Relaxed structures from a DFT study of an adlayer of (CH3)3CN on Si-terminated Mo3Si(110)

They can include metastable forms and reference structures, such as a clean host or a free molecule. Learned potentials proposed many of the starting structures, and made any amorphous part.

A slab (C20H45Mo72N5Si36), relaxed in rev-vdW-DF2 with the first 48 atoms held:
178
Lattice="14.6733 0 0 -4.8911 13.8341 0 0 0 25" pbc="T T F"
Si 7.337 0 6
Si 3.261 1.153 6
Si -0.815 2.306 6
Si 9.782 3.459 6
Si 5.706 4.611 6
Si 1.63 5.764 6
Si -2.446 6.917 6
Si 8.152 8.07 6
Si 4.076 9.223 6
Si 0 10.376 6
Si -4.076 11.528 6
Si 6.522 12.681 6
Mo 0.815 0.288 6.865
Mo 9.782 0.865 6.865
Mo 7.337 2.594 6.865
Mo 1.63 3.17 6.865
Mo -0.815 4.9 6.865
Mo 8.152 5.476 6.865
Mo 5.706 7.205 6.865
Mo 0 7.782 6.865
Mo -2.446 9.511 6.865
Mo 6.521 10.087 6.865
Mo 4.076 11.817 6.865
Mo -1.63 12.393 6.865
Mo 5.299 0.576 7.729
Mo 12.635 0.576 7.729
Mo 4.484 2.882 7.729
Mo 11.82 2.882 7.729
Mo 3.668 5.188 7.729
Mo 11.005 5.188 7.729
Mo 2.853 7.493 7.729
Mo 10.19 7.493 7.729
Mo 2.038 9.799 7.729
Mo 9.375 9.799 7.729
Mo 1.223 12.105 7.729
Mo 8.559 12.105 7.729
Mo 8.152 0.288 8.594
Mo 2.446 0.865 8.594
Mo 0 2.594 8.594
Mo 8.967 3.17 8.594
Mo 6.522 4.9 8.594
Mo 0.815 5.476 8.594
Mo -1.63 7.205 8.594
Mo 7.337 7.782 8.594
Mo 4.891 9.511 8.594
Mo -0.815 10.087 8.594
Mo -3.261 11.817 8.594
Mo 5.706 12.393 8.594
Si 14.67 0.006 9.434
Si 6.534 2.304 9.434
Si 2.456 3.461 9.427
Si 8.964 5.756 9.417
Si 4.892 6.921 9.418
Si 11.409 9.229 9.423
Si 7.327 10.38 9.443
Si -0.832 12.672 9.436
Si 10.586 1.139 9.455
Si -1.595 4.636 9.493
Si 0.785 8.043 9.464
Si 3.261 11.533 9.452
Mo 4.177 1.478 10.34
Mo 12.957 1.994 10.308
Mo 10.687 3.756 10.289
Mo 4.807 4.285 10.314
Mo 2.521 6.106 10.309
Mo 11.338 6.607 10.336
Mo 9.058 8.402 10.326
Mo 3.158 8.915 10.346
Mo 0.898 10.684 10.319
Mo 9.68 11.24 10.32
Mo 1.547 13.52 10.314
Mo 7.418 12.997 10.358
Mo 1.242 1.72 11.12
Mo 0.496 4.047 11.138
Mo 7.752 3.975 11.141
Mo 6.924 6.285 11.093
Mo -1.233 8.631 11.133
Mo 6.14 8.616 11.124
Mo -2.096 10.917 11.125
Mo -2.879 13.241 11.145
Mo 8.562 1.688 11.2
Mo 5.292 10.916 11.167
Mo 4.475 13.222 11.178
Mo -0.389 6.326 11.41
Mo 9.678 5.948 12.028
Mo 11.359 1.367 12.136
Mo 12.348 4.287 12.131
Mo 4.206 6.603 12.072
Mo -0.068 12.874 12.071
Mo 5.735 2.06 12.19
Mo 3.218 3.654 12.154
Mo 1.576 8.409 12.207
Mo 10.565 9.016 12.212
Mo 8.093 10.543 12.151
Mo 2.522 11.201 12.156
Mo 8.987 13.63 12.193
Si -0.774 2.354 12.638
Si 8.137 7.905 12.639
Si 3.283 1.008 12.675
Si 9.89 3.439 12.701
Si 5.712 4.62 12.662
Si 1.836 5.781 12.704
Si 11.986 7 12.74
Si 4.144 9.09 12.694
Si -0.064 10.388 12.653
Si 10.534 11.597 12.684
Si 6.577 12.539 12.747
Si 2.351 13.754 12.72
N -1.477 5.874 13.353
N 12.125 0.096 13.664
N 3.994 2.294 13.662
N 8.84 9.153 13.672
N 2.773 9.672 13.667
H 0.146 7.597 14.639
H -0.222 3.887 14.756
C -1.142 5.864 14.825
H 0.954 5.215 14.871
H 1.84 2.828 15.137
H 9.756 7.082 15.108
H -1.524 8.003 15.095
H 3.675 11.719 15.146
C 12.17 0.234 15.159
H 11.27 2.218 15.213
H 13.05 2.233 15.212
C 3.953 2.303 15.155
C -0.041 4.876 15.201
C -0.713 7.271 15.248
C 8.85 9.061 15.164
C 2.771 9.747 15.159
H 4.852 10.382 15.202
H 10.012 0.021 15.322
H 14.335 0.097 15.298
H 4.521 0.199 15.313
H 2.149 1.075 15.262
H 3.817 4.474 15.31
H 11.906 4.474 15.274
H 7.988 7.057 15.323
H 6.687 9.074 15.306
H 7.421 10.693 15.333
H 1.244 11.293 15.302
H 5.892 1.332 15.394
H 5.482 3.841 15.412
H 11.45 6.187 15.399
H 2.3 7.628 15.43
H 4.04 7.987 15.406
H 10.997 9.332 15.367
H 0.594 9.636 15.382
H 10.08 10.854 15.397
H 8.614 12.36 15.358
H 6.017 12.323 15.498
C 12.165 1.701 15.588
C 2.498 2.071 15.589
C 12.258 5.467 15.589
C 8.914 7.59 15.598
C 3.874 10.725 15.573
C 4.845 1.181 15.699
C 4.436 3.65 15.699
C 3.058 8.359 15.746
C 7.54 9.66 15.684
C 10.067 9.805 15.722
C 1.433 10.278 15.682
C 6.031 13.395 15.74
C 8.555 13.405 15.685
H -0.004 4.769 16.297
H -0.42 7.285 16.309
H 12.174 1.757 16.689
H 2.402 2.126 16.684
H 12.455 5.448 16.672
H 9.043 7.512 16.689
H 3.93 10.814 16.67
H 4.797 1.155 16.799
H 4.376 3.65 16.798
H 3.067 8.405 16.846
H 7.508 9.649 16.785
H 10.059 9.781 16.823
H 1.459 10.317 16.783
H 8.583 13.434 16.786
H 6.004 13.5 16.836

A slab (C20H45Mo72N5Si36), relaxed in rev-vdW-DF2 with the first 48 atoms held:
178
Lattice="14.6733 0 0 -4.8911 13.8341 0 0 0 25" pbc="T T F"
Si 7.337 0 6
Si 3.261 1.153 6
Si -0.815 2.306 6
Si 9.782 3.459 6
Si 5.706 4.611 6
Si 1.63 5.764 6
Si -2.446 6.917 6
Si 8.152 8.07 6
Si 4.076 9.223 6
Si 0 10.376 6
Si -4.076 11.528 6
Si 6.522 12.681 6
Mo 0.815 0.288 6.865
Mo 9.782 0.865 6.865
Mo 7.337 2.594 6.865
Mo 1.63 3.17 6.865
Mo -0.815 4.9 6.865
Mo 8.152 5.476 6.865
Mo 5.706 7.205 6.865
Mo 0 7.782 6.865
Mo -2.446 9.511 6.865
Mo 6.521 10.087 6.865
Mo 4.076 11.817 6.865
Mo -1.63 12.393 6.865
Mo 5.299 0.576 7.729
Mo 12.635 0.576 7.729
Mo 4.484 2.882 7.729
Mo 11.82 2.882 7.729
Mo 3.668 5.188 7.729
Mo 11.005 5.188 7.729
Mo 2.853 7.493 7.729
Mo 10.19 7.493 7.729
Mo 2.038 9.799 7.729
Mo 9.375 9.799 7.729
Mo 1.223 12.105 7.729
Mo 8.559 12.105 7.729
Mo 8.152 0.288 8.594
Mo 2.446 0.865 8.594
Mo 0 2.594 8.594
Mo 8.967 3.17 8.594
Mo 6.522 4.9 8.594
Mo 0.815 5.476 8.594
Mo -1.63 7.205 8.594
Mo 7.337 7.782 8.594
Mo 4.891 9.511 8.594
Mo -0.815 10.087 8.594
Mo -3.261 11.817 8.594
Mo 5.706 12.393 8.594
Si -0.004 0.006 9.435
Si 6.534 2.304 9.434
Si 2.456 3.461 9.427
Si 8.964 5.756 9.417
Si 4.892 6.921 9.418
Si 11.409 9.229 9.423
Si 7.327 10.38 9.443
Si -0.832 12.672 9.436
Si 10.586 1.14 9.455
Si -1.595 4.636 9.493
Si 0.786 8.043 9.464
Si 3.262 11.533 9.452
Mo 4.177 1.477 10.34
Mo 12.958 1.994 10.309
Mo 10.687 3.756 10.289
Mo 4.807 4.284 10.313
Mo 2.521 6.106 10.309
Mo 11.338 6.607 10.336
Mo 9.058 8.402 10.326
Mo 3.158 8.915 10.346
Mo 0.898 10.684 10.319
Mo 9.68 11.24 10.32
Mo 1.547 13.52 10.314
Mo 7.418 12.998 10.358
Mo 1.242 1.721 11.12
Mo 0.496 4.048 11.138
Mo 7.752 3.975 11.14
Mo 6.925 6.285 11.093
Mo -1.233 8.631 11.133
Mo 6.14 8.616 11.124
Mo -2.096 10.917 11.124
Mo -2.879 13.241 11.145
Mo 8.562 1.688 11.199
Mo 5.292 10.916 11.167
Mo 4.475 13.221 11.178
Mo -0.389 6.327 11.41
Mo 9.678 5.948 12.028
Mo 11.359 1.367 12.136
Mo 12.348 4.287 12.13
Mo 4.206 6.602 12.072
Mo -0.068 12.874 12.07
Mo 5.736 2.059 12.19
Mo 3.22 3.654 12.156
Mo 1.575 8.409 12.207
Mo 10.565 9.016 12.211
Mo 8.094 10.543 12.151
Mo 2.522 11.201 12.157
Mo 8.987 13.63 12.193
Si -0.773 2.355 12.638
Si 8.138 7.906 12.639
Si 3.282 1.008 12.675
Si 9.89 3.439 12.7
Si 5.713 4.62 12.662
Si 1.836 5.78 12.704
Si 11.986 7.001 12.739
Si 4.144 9.089 12.694
Si -0.064 10.388 12.653
Si 10.534 11.597 12.683
Si 6.577 12.54 12.747
Si 2.351 13.753 12.72
N -1.478 5.874 13.353
N 12.124 0.096 13.666
N 3.997 2.29 13.663
N 8.841 9.154 13.672
N 2.772 9.671 13.667
H 0.136 7.604 14.638
H -0.214 3.894 14.754
C -1.145 5.866 14.825
H 0.953 5.229 14.874
H 1.868 2.9 15.143
H 9.76 7.084 15.11
H -1.536 8.003 15.096
H 3.679 11.715 15.146
C 12.171 0.234 15.16
H 11.264 2.216 15.219
H 13.044 2.236 15.213
C 3.96 2.296 15.156
C -0.04 4.883 15.202
C -0.722 7.274 15.248
C 8.854 9.064 15.164
C 2.769 9.745 15.159
H 4.852 10.375 15.202
H 10.014 0.016 15.326
H 14.336 0.106 15.299
H 4.448 0.172 15.308
H 2.111 1.136 15.259
H 3.902 4.47 15.321
H 11.911 4.467 15.273
H 7.991 7.061 15.325
H 6.692 9.077 15.315
H 7.426 10.696 15.329
H 1.247 11.296 15.301
H 5.861 1.251 15.392
H 5.543 3.777 15.409
H 11.444 6.177 15.396
H 2.291 7.628 15.429
H 4.033 7.982 15.405
H 11.003 9.334 15.358
H 0.592 9.64 15.38
H 10.086 10.857 15.395
H 8.621 12.366 15.36
H 6.023 12.32 15.499
C 12.162 1.701 15.591
C 2.497 2.116 15.59
C 12.256 5.463 15.587
C 8.918 7.594 15.599
C 3.875 10.72 15.573
C 4.809 1.139 15.696
C 4.492 3.623 15.702
C 3.052 8.357 15.745
C 7.546 9.665 15.686
C 10.074 9.807 15.718
C 1.433 10.28 15.682
C 6.034 13.392 15.742
C 8.558 13.41 15.686
H -0.005 4.775 16.297
H -0.429 7.29 16.309
H 12.173 1.756 16.692
H 2.405 2.17 16.686
H 12.452 5.445 16.671
H 9.046 7.517 16.69
H 3.931 10.808 16.67
H 4.76 1.113 16.796
H 4.44 3.62 16.802
H 3.062 8.402 16.845
H 7.52 9.661 16.787
H 10.071 9.781 16.819
H 1.459 10.319 16.782
H 8.586 13.44 16.787
H 6.009 13.495 16.839

A slab (C20H45Mo72N5Si36), relaxed in rev-vdW-DF2 with the first 48 atoms held:
178
Lattice="14.6733 0 0 -4.8911 13.8341 0 0 0 25" pbc="T T F"
Si 7.337 0 6
Si 3.261 1.153 6
Si -0.815 2.306 6
Si 9.782 3.459 6
Si 5.706 4.611 6
Si 1.63 5.764 6
Si -2.446 6.917 6
Si 8.152 8.07 6
Si 4.076 9.223 6
Si 0 10.376 6
Si -4.076 11.528 6
Si 6.522 12.681 6
Mo 0.815 0.288 6.865
Mo 9.782 0.865 6.865
Mo 7.337 2.594 6.865
Mo 1.63 3.17 6.865
Mo -0.815 4.9 6.865
Mo 8.152 5.476 6.865
Mo 5.706 7.205 6.865
Mo 0 7.782 6.865
Mo -2.446 9.511 6.865
Mo 6.521 10.087 6.865
Mo 4.076 11.817 6.865
Mo -1.63 12.393 6.865
Mo 5.299 0.576 7.729
Mo 12.635 0.576 7.729
Mo 4.484 2.882 7.729
Mo 11.82 2.882 7.729
Mo 3.668 5.188 7.729
Mo 11.005 5.188 7.729
Mo 2.853 7.493 7.729
Mo 10.19 7.493 7.729
Mo 2.038 9.799 7.729
Mo 9.375 9.799 7.729
Mo 1.223 12.105 7.729
Mo 8.559 12.105 7.729
Mo 8.152 0.288 8.594
Mo 2.446 0.865 8.594
Mo 0 2.594 8.594
Mo 8.967 3.17 8.594
Mo 6.522 4.9 8.594
Mo 0.815 5.476 8.594
Mo -1.63 7.205 8.594
Mo 7.337 7.782 8.594
Mo 4.891 9.511 8.594
Mo -0.815 10.087 8.594
Mo -3.261 11.817 8.594
Mo 5.706 12.393 8.594
Si -0.001 0.005 9.417
Si 6.514 2.316 9.435
Si 2.431 3.463 9.45
Si -1.629 4.626 9.441
Si 8.963 5.75 9.441
Si 4.893 6.927 9.442
Si 0.816 8.061 9.437
Si -3.254 9.22 9.44
Si 7.343 10.36 9.419
Si -0.823 12.683 9.421
Si 10.563 1.118 9.469
Si 3.291 11.55 9.482
Mo 4.16 1.484 10.335
Mo 12.938 2.024 10.317
Mo 4.793 4.318 10.316
Mo 11.318 6.609 10.312
Mo 9.072 8.369 10.313
Mo 3.175 8.911 10.314
Mo 0.907 10.685 10.286
Mo 9.691 11.194 10.336
Mo 7.422 12.992 10.299
Mo 1.556 13.532 10.346
Mo 10.685 3.783 10.354
Mo 2.531 6.083 10.353
Mo 1.193 1.726 11.129
Mo 7.716 3.998 11.143
Mo -0.418 6.328 11.143
Mo 6.934 6.321 11.133
Mo 6.15 8.632 11.136
Mo -1.196 8.658 11.15
Mo -2.034 10.934 11.131
Mo 5.372 10.947 11.128
Mo -2.878 13.243 11.124
Mo 8.527 1.695 11.151
Mo 0.374 4.014 11.191
Mo 4.471 13.213 11.373
Mo -0.119 12.887 12.029
Mo 11.359 1.379 12.102
Mo 9.713 5.961 12.147
Mo 1.558 8.297 12.127
Mo 2.569 11.199 12.135
Mo 9.052 13.61 12.064
Mo 5.675 2.105 12.22
Mo 3.209 3.642 12.152
Mo 12.236 4.417 12.196
Mo 4.093 6.709 12.204
Mo 10.664 8.994 12.161
Mo 8.144 10.546 12.179
Si 3.221 1.031 12.64
Si 4.114 9.261 12.648
Si 13.744 2.293 12.706
Si 9.778 3.335 12.691
Si 5.657 4.696 12.679
Si 1.676 5.631 12.723
Si -2.471 7.007 12.669
Si 8.198 7.956 12.672
Si 0.099 10.38 12.696
Si -4.082 11.605 12.671
Si 6.711 12.665 12.674
Si 7.077 0.062 12.762
N 3.416 12.781 13.361
N 3.95 2.255 13.679
N 10.512 4.63 13.666
N 2.294 7.016 13.661
N 9.843 10.356 13.674
H 10.065 0.576 14.678
H 4.602 10.726 14.795
H 5.839 12.001 14.805
C 3.777 12.754 14.827
H 4.874 0.208 15.146
H 8.398 1.078 15.059
C 3.919 2.166 15.17
C 10.479 4.669 15.158
H 8.447 5.462 15.163
H 0.092 6.931 15.213
C 2.259 7.121 15.157
H 1.355 9.106 15.219
C 9.848 10.374 15.166
C 4.845 11.723 15.19
H 3.1 0.143 15.313
C 9.162 0.306 15.25
H 1.744 2.142 15.255
H 8.53 3.684 15.257
H 2.45 3.769 15.3
H 10.62 6.839 15.264
H -3.105 9.034 15.261
H 3.134 9.116 15.265
H -2.681 10.763 15.268
H 2.092 11.438 15.284
H 8.478 12.07 15.295
H 10.201 12.526 15.339
H 6.054 2.465 15.433
H 10.816 2.521 15.364
H 12.3 3.498 15.413
H 5.122 3.979 15.405
H 0.948 5.375 15.386
H 3.592 5.415 15.371
H 12.188 6.003 15.403
H 4.412 6.989 15.412
H 9.061 8.345 15.354
H 7.815 9.618 15.382
H 1.726 13.171 15.451
C 4.007 0.699 15.611
C 9.008 4.619 15.598
C 2.239 8.581 15.612
C -3.408 10.023 15.641
C 2.499 12.407 15.61
C 2.581 2.739 15.654
C 11.244 3.468 15.724
C 11.122 5.955 15.68
C 0.974 6.443 15.659
C 3.507 6.446 15.731
C 8.836 9.36 15.709
C 9.468 11.772 15.674
C 5.109 2.936 15.752
H 9.41 0.316 16.323
H 4.926 11.659 16.287
H 4.107 0.628 16.705
H 8.927 4.667 16.695
H 2.218 8.621 16.712
H -3.359 10.011 16.741
H 2.716 12.357 16.688
H 2.526 2.728 16.754
H 11.2 3.472 16.824
H 11.049 5.99 16.778
H 3.474 6.435 16.832
H 0.898 6.518 16.755
H 8.86 9.356 16.81
H 9.442 11.784 16.775
H 5.07 2.934 16.852

A slab (C24H54Mo72N6Si36), relaxed in rev-vdW-DF2 with the first 48 atoms held:
192
Lattice="14.6733 0 0 -4.8911 13.8341 0 0 0 25" pbc="T T F"
Si 7.337 0 6
Si 3.261 1.153 6
Si -0.815 2.306 6
Si 9.782 3.459 6
Si 5.706 4.611 6
Si 1.63 5.764 6
Si -2.446 6.917 6
Si 8.152 8.07 6
Si 4.076 9.223 6
Si 0 10.376 6
Si -4.076 11.528 6
Si 6.522 12.681 6
Mo 0.815 0.288 6.865
Mo 9.782 0.865 6.865
Mo 7.337 2.594 6.865
Mo 1.63 3.17 6.865
Mo -0.815 4.9 6.865
Mo 8.152 5.476 6.865
Mo 5.706 7.205 6.865
Mo 0 7.782 6.865
Mo -2.446 9.511 6.865
Mo 6.521 10.087 6.865
Mo 4.076 11.817 6.865
Mo -1.63 12.393 6.865
Mo 5.299 0.576 7.729
Mo 12.635 0.576 7.729
Mo 4.484 2.882 7.729
Mo 11.82 2.882 7.729
Mo 3.668 5.188 7.729
Mo 11.005 5.188 7.729
Mo 2.853 7.493 7.729
Mo 10.19 7.493 7.729
Mo 2.038 9.799 7.729
Mo 9.375 9.799 7.729
Mo 1.223 12.105 7.729
Mo 8.559 12.105 7.729
Mo 8.152 0.288 8.594
Mo 2.446 0.865 8.594
Mo 0 2.594 8.594
Mo 8.967 3.17 8.594
Mo 6.522 4.9 8.594
Mo 0.815 5.476 8.594
Mo -1.63 7.205 8.594
Mo 7.337 7.782 8.594
Mo 4.891 9.511 8.594
Mo -0.815 10.087 8.594
Mo -3.261 11.817 8.594
Mo 5.706 12.393 8.594
Si 10.602 1.139 9.436
Si 6.535 2.303 9.421
Si 2.45 3.47 9.421
Si 8.969 5.765 9.404
Si 4.881 6.921 9.433
Si 11.4 9.23 9.418
Si 7.322 10.379 9.448
Si 3.265 11.521 9.442
Si -1.594 4.631 9.479
Si 0.787 8.047 9.468
Si -0.85 12.681 9.479
Si -4.859 13.832 9.472
Mo 4.153 1.478 10.338
Mo 12.972 1.983 10.308
Mo 10.698 3.754 10.278
Mo 4.799 4.297 10.322
Mo 2.516 6.121 10.318
Mo 11.334 6.611 10.331
Mo 9.046 8.402 10.325
Mo 0.892 10.69 10.311
Mo 9.677 11.252 10.309
Mo 1.555 13.496 10.292
Mo 3.165 8.903 10.359
Mo 7.426 13.001 10.367
Mo 1.249 1.744 11.13
Mo 7.825 3.976 11.112
Mo 0.491 4.055 11.125
Mo 6.924 6.279 11.097
Mo -1.251 8.64 11.128
Mo 6.126 8.596 11.141
Mo -2.113 10.918 11.114
Mo 8.61 1.676 11.16
Mo 5.287 10.897 11.167
Mo 4.484 13.21 11.154
Mo -0.437 6.335 11.371
Mo -2.824 13.276 11.36
Mo 5.868 1.988 12.028
Mo 9.671 5.943 12.009
Mo 11.363 1.367 12.122
Mo 12.359 4.286 12.117
Mo 8.071 10.526 12.146
Mo 2.522 11.211 12.131
Mo -0.08 12.865 12.126
Mo 3.262 3.833 12.228
Mo 4.22 6.563 12.16
Mo 1.569 8.427 12.23
Mo 10.565 9.014 12.204
Mo 8.953 13.633 12.248
Si -0.768 2.354 12.64
Si 5.853 4.477 12.603
Si 8.141 7.898 12.645
Si -0.079 10.386 12.639
Si 3.401 1.387 12.746
Si 9.919 3.442 12.692
Si 1.712 5.873 12.682
Si 11.971 7.009 12.733
Si 4.124 9.056 12.743
Si 10.465 11.564 12.658
Si 6.546 12.525 12.745
Si 2.38 13.74 12.707
N -1.529 5.86 13.359
N -1.702 13.592 13.363
N 12.037 0.089 13.685
N 4.569 5.003 13.678
N 8.859 9.147 13.671
N 2.757 9.747 13.672
H -2.6 11.272 14.521
H -0.098 7.673 14.727
H -4.161 13.459 14.669
H -0.202 3.901 14.773
C -1.237 5.824 14.838
C -1.984 13.347 14.822
H 1.523 1.194 14.947
H 0.881 5.306 14.851
H 10.152 1.659 14.984
H 3.915 11.735 15.041
H 4.819 13.772 15.017
H 12.565 2.36 15.12
H 5.011 2.756 15.068
H -0.931 11.47 15.08
H 1.372 11.617 15.143
C 1.556 0.122 15.205
C 11.861 0.306 15.16
H 6.544 3.651 15.179
H 11.972 4.26 15.246
C -0.078 4.905 15.206
C 4.759 4.918 15.159
H 6.646 5.985 15.158
H 8.671 6.895 15.223
H 5.224 7.042 15.201
H -1.797 7.913 15.191
H 6.743 8.529 15.249
C 8.839 9.081 15.162
C 2.734 9.916 15.159
H 7.043 10.275 15.164
C -1.949 11.864 15.177
H 11.293 5.89 15.292
C -0.926 7.247 15.318
H 10.33 7.529 15.337
H 4.882 10.252 15.255
H 9.629 11.108 15.316
H 0.111 13.785 15.291
C 10.398 0.687 15.437
H 0.573 10.035 15.373
H 13.833 1.172 15.511
C 5.498 3.625 15.53
H 2.806 4.065 15.549
C 12.179 5.296 15.547
H 3.705 8.014 15.54
H 10.838 9.822 15.523
H 3.88 1.307 15.595
H 2.839 5.847 15.563
C 5.636 6.1 15.583
C 9.292 7.702 15.646
H 1.931 7.936 15.551
C 7.399 9.337 15.605
C 1.466 10.63 15.619
C 3.952 10.76 15.551
H 8.298 12.495 15.648
C 3.995 0.216 15.651
C 12.774 1.426 15.656
C 9.8 10.112 15.746
H 6.563 12.076 15.678
C 3.397 4.946 15.847
C 2.798 8.55 15.838
C 7.297 12.857 15.916
H -2.28 11.726 16.218
H 1.383 0.015 16.288
H -0.016 4.814 16.302
H -0.643 7.245 16.382
H 10.226 0.75 16.523
H 5.51 3.486 16.622
H 12.32 5.325 16.639
H 3.978 10.929 16.639
H 12.6 1.596 16.731
H 5.725 6.16 16.679
H 9.237 7.644 16.744
H 7.317 9.397 16.702
H 1.496 10.765 16.712
H -0.984 13.755 16.708
H 9.683 10.174 16.839
H 3.514 4.937 16.942
H 2.802 8.663 16.933
H 7.266 13.032 17.003

A slab (C24H54Mo72N6Si36), relaxed in rev-vdW-DF2 with the first 48 atoms held:
192
Lattice="14.6733 0 0 -4.8911 13.8341 0 0 0 25" pbc="T T F"
Si 7.337 0 6
Si 3.261 1.153 6
Si -0.815 2.306 6
Si 9.782 3.459 6
Si 5.706 4.611 6
Si 1.63 5.764 6
Si -2.446 6.917 6
Si 8.152 8.07 6
Si 4.076 9.223 6
Si 0 10.376 6
Si -4.076 11.528 6
Si 6.522 12.681 6
Mo 0.815 0.288 6.865
Mo 9.782 0.865 6.865
Mo 7.337 2.594 6.865
Mo 1.63 3.17 6.865
Mo -0.815 4.9 6.865
Mo 8.152 5.476 6.865
Mo 5.706 7.205 6.865
Mo 0 7.782 6.865
Mo -2.446 9.511 6.865
Mo 6.521 10.087 6.865
Mo 4.076 11.817 6.865
Mo -1.63 12.393 6.865
Mo 5.299 0.576 7.729
Mo 12.635 0.576 7.729
Mo 4.484 2.882 7.729
Mo 11.82 2.882 7.729
Mo 3.668 5.188 7.729
Mo 11.005 5.188 7.729
Mo 2.853 7.493 7.729
Mo 10.19 7.493 7.729
Mo 2.038 9.799 7.729
Mo 9.375 9.799 7.729
Mo 1.223 12.105 7.729
Mo 8.559 12.105 7.729
Mo 8.152 0.288 8.594
Mo 2.446 0.865 8.594
Mo 0 2.594 8.594
Mo 8.967 3.17 8.594
Mo 6.522 4.9 8.594
Mo 0.815 5.476 8.594
Mo -1.63 7.205 8.594
Mo 7.337 7.782 8.594
Mo 4.891 9.511 8.594
Mo -0.815 10.087 8.594
Mo -3.261 11.817 8.594
Mo 5.706 12.393 8.594
Si 14.661 0.006 9.427
Si 6.52 2.314 9.432
Si 2.438 3.466 9.445
Si -1.628 4.622 9.448
Si 8.965 5.748 9.439
Si 4.891 6.92 9.438
Si 0.811 8.057 9.437
Si -3.258 9.229 9.437
Si 7.344 10.367 9.421
Si -0.829 12.679 9.42
Si 10.574 1.113 9.481
Si 3.282 11.547 9.474
Mo 4.163 1.485 10.329
Mo 4.799 4.321 10.319
Mo 11.32 6.621 10.312
Mo 9.067 8.385 10.346
Mo 3.169 8.898 10.305
Mo 0.898 10.68 10.282
Mo 9.689 11.219 10.301
Mo 7.422 12.999 10.306
Mo 1.554 13.527 10.336
Mo 12.944 1.998 10.358
Mo 10.689 3.748 10.353
Mo 2.53 6.074 10.357
Mo 1.223 1.727 11.108
Mo 7.722 3.987 11.13
Mo -0.417 6.341 11.145
Mo 6.934 6.306 11.15
Mo 6.135 8.605 11.12
Mo -2.052 10.925 11.138
Mo 5.351 10.918 11.097
Mo -2.891 13.241 11.111
Mo 8.538 1.683 11.163
Mo 0.405 4.041 11.189
Mo -1.2 8.657 11.16
Mo 4.471 13.203 11.366
Mo -0.127 12.887 12.02
Mo 9.712 5.918 12.114
Mo 1.563 8.297 12.131
Mo 8.077 10.55 12.118
Mo 2.557 11.178 12.12
Mo 9.07 13.619 12.135
Mo 11.45 1.311 12.241
Mo 5.687 2.091 12.192
Mo 3.214 3.637 12.159
Mo 12.218 4.428 12.189
Mo 4.099 6.702 12.2
Mo 10.613 9.01 12.215
Si 4.112 9.253 12.641
Si 7.077 0.043 12.747
Si 3.227 1.031 12.657
Si -0.85 2.439 12.691
Si 9.811 3.263 12.699
Si 5.657 4.68 12.675
Si 1.693 5.632 12.734
Si 12.182 7.007 12.671
Si 8.197 7.92 12.706
Si 0.091 10.38 12.693
Si 10.562 11.579 12.659
Si 6.649 12.569 12.662
N 3.374 12.729 13.362
N 13.314 1.111 13.723
N 4.005 2.253 13.679
N 10.417 4.613 13.667
N 2.304 7.014 13.668
N 8.841 9.268 13.67
H 9.903 0.541 14.702
H 1.077 0.825 14.719
H 5.731 11.885 14.769
C 3.685 12.667 14.835
H 4.478 10.632 14.86
H 8.735 6.221 14.964
H 8.11 11.454 15.041
H 10.015 13.134 15.021
H 4.854 0.121 15.053
H 8.224 0.954 15.12
H 6.342 2.29 15.084
H 8.111 4.577 15.124
H 6.575 9.372 15.118
C 13.649 1.07 15.188
C 4.164 2.18 15.167
H 0.009 2.994 15.249
C 10.279 4.685 15.153
C 2.311 7.119 15.166
H 2.831 9.232 15.21
C 8.75 9.387 15.162
H 1.984 11.342 15.213
C 4.751 11.639 15.206
C 9.028 0.218 15.286
C 0.314 0.342 15.347
H 11.12 2.688 15.29
H 5.548 3.869 15.323
H 3.965 5.693 15.299
H 11.493 6.503 15.252
H 0.208 6.594 15.335
H 7.29 7.756 15.345
H 1.08 8.919 15.266
H 1.301 5.189 15.437
H 4.456 7.397 15.364
H 9.842 11.24 15.393
H 1.626 13.067 15.441
H 3.128 0.275 15.45
H 2.051 2.509 15.549
H 3.027 3.991 15.481
C 8.895 5.266 15.478
H 9.91 7.591 15.543
H 10.871 9.082 15.489
H 7.413 13.227 15.487
C 4.122 0.715 15.619
C 5.503 2.801 15.586
H 9.369 2.758 15.554
H 12.943 3.105 15.569
H 12.389 5.015 15.565
C 2.062 8.56 15.613
C 7.392 8.821 15.609
C 8.837 10.844 15.593
C 2.393 12.294 15.581
C -0.842 2.491 15.738
C 10.318 3.276 15.748
C 11.426 5.52 15.733
C 1.178 6.244 15.725
C 3.685 6.68 15.69
C 3.018 2.949 15.821
C 9.913 8.645 15.816
C 12.562 0.339 15.976
H 11.649 0.939 16.057
H 4.867 11.615 16.301
H 9.287 0.22 16.356
H 0.647 0.367 16.398
H 8.773 5.41 16.564
H 4.357 0.632 16.692
H 5.638 2.708 16.676
H 2.093 8.616 16.713
H 7.272 8.916 16.7
H 8.641 10.931 16.673
H 2.594 12.202 16.659
H -0.643 2.461 16.822
H 10.475 3.31 16.838
H 11.292 5.666 16.816
H 1.15 6.298 16.824
H 3.689 6.641 16.792
H 3.111 2.934 16.919
H 9.849 8.722 16.914
H 12.917 0.116 16.995
